Relaxed surfaces of BaCsTa3Ru8In2Sn5 (Pmm2)

Miller indices refer to the conventional cell with roughly a = 4.4 Å, b = 4.4 Å, c = 23.2 Å. A slab's termination, or an adsorbate's site, needn't be the most stable one. Unless it was free, the lattice is the bulk crystal's, which may come from another functional.

A (001) slab (1 Ba, 1 Cs, 2 In, 8 Ru, 5 Sn and 3 Ta atoms, net moment 0.7 μB), relaxed in r2SCAN+rVV10 with the first 14 atoms held:
20
Lattice="4.4405 0 0 0 4.4434 0 0 0 35.0596" pbc="T T F"
Ru 2.22 0 13.035
Ru 0 2.222 13.046
Ta 2.22 2.222 14.504
In 0 0 14.606
Ru 2.22 0 16.229
Ru 0 2.222 16.225
Ta 0 0 17.772
Sn 2.22 2.222 17.775
Ru 2.22 0 19.349
Ru 0 2.222 19.338
In 0 0 20.955
Ta 2.22 2.222 21.023
Ru 0 2.222 22.524
Ru 2.22 0 22.563
Cs 2.22 0 8.292
Sn 2.22 2.222 11.25
Sn 0 0 11.312
Sn 0 0 24.236
Sn 2.22 2.222 24.25
Ba 2.22 0 26.859

A (021) slab (5 Ba, 5 Cs, 10 In, 40 Ru, 25 Sn and 15 Ta atoms, net moment 2.2 μB), relaxed in r2SCAN+rVV10 with the first 34 atoms held:
100
Lattice="4.4434 0 0 0 46.6544 0 0 0 26.9986" pbc="T T F"
Ta 2.222 15.004 11.622
In 0 38.263 11.615
Ru 0 16.536 11.768
Ru 2.222 39.825 11.764
Sn 2.222 18.217 11.929
Sn 0 41.53 11.927
Ba 0 20.824 12.178
Cs 0 25.345 12.61
Sn 0 5.124 12.907
Sn 2.222 28.366 12.899
Ru 2.222 6.852 13.073
Ru 0 30.168 13.071
In 0 8.404 13.221
Ta 2.222 31.63 13.211
Ru 2.222 10.016 13.375
Ru 0 33.348 13.375
Ta 0 11.556 13.522
Sn 2.222 34.887 13.523
Ru 2.222 13.115 13.671
Ru 0 36.454 13.672
In 0 14.724 13.825
Ta 2.222 38.12 13.832
Ru 2.222 16.286 13.975
Ru 0 39.652 13.978
Sn 0 17.991 14.138
Sn 2.222 41.333 14.139
Ba 0 43.94 14.388
Cs 0 1.806 14.821
Sn 2.222 4.828 15.109
Sn 0 28.24 15.117
Ru 0 6.629 15.282
Ru 2.222 29.968 15.283
Ta 2.222 8.091 15.421
In 0 31.52 15.431
Cs 0 26.855 7.427
Sn 2.222 29.832 7.702
Sn 0 6.375 8.12
In 0 9.275 8.222
Ru 2.222 7.726 8.721
Ru 0 30.854 8.703
Sn 2.222 35.42 8.715
In 0 15.059 8.917
Ta 2.222 32.373 8.919
Sn 2.222 41.182 8.869
Ru 2.222 10.497 9.103
Ru 0 33.878 9.069
Ta 0 12.061 9.238
Ru 0 36.839 9.344
Ba 0 43.663 9.34
Ru 2.222 13.607 9.414
Sn 0 17.96 9.358
Ta 2.222 38.404 9.504
Cs 0 2.736 9.695
Ru 2.222 16.528 9.677
Ru 0 39.948 9.658
Sn 2.222 5.568 10.525
Sn 0 28.828 10.574
Ru 0 7.188 10.804
Ru 2.222 30.49 10.796
Ta 2.222 8.645 11.007
In 0 32.01 11.076
Ru 0 10.265 11.154
Ru 2.222 33.629 11.164
Ta 0 35.146 11.255
Sn 2.222 11.813 11.361
Ru 0 13.373 11.464
Ru 2.222 36.656 11.458
Ru 0 9.765 15.581
Ru 2.222 33.142 15.595
Sn 2.222 11.316 15.686
Ta 0 34.647 15.79
Ru 0 12.874 15.887
Ru 2.222 36.171 15.882
Ta 2.222 14.482 16.046
In 0 37.776 15.964
Ru 0 15.973 16.22
Ru 2.222 39.302 16.244
Sn 2.222 17.537 16.488
Sn 0 40.976 16.452
Ba 0 19.901 17.116
Ru 2.222 6.635 17.39
Ru 0 29.863 17.429
Ta 2.222 31.426 17.54
Ru 2.222 9.533 17.633
Sn 0 5.188 17.652
Ru 0 32.95 17.705
Ta 0 11.089 17.804
Cs 0 25.602 17.807
Ru 2.222 12.644 17.941
Ru 0 35.913 17.972
In 0 8.096 18.13
Sn 2.222 28.652 18.132
Ta 2.222 37.453 18.136
Ru 2.222 15.481 18.308
Sn 2.222 34.391 18.334
Ru 0 38.971 18.297
In 0 13.903 18.79
Sn 0 16.792 18.95
Sn 2.222 40.027 19.331
Ba 0 42.529 19.387
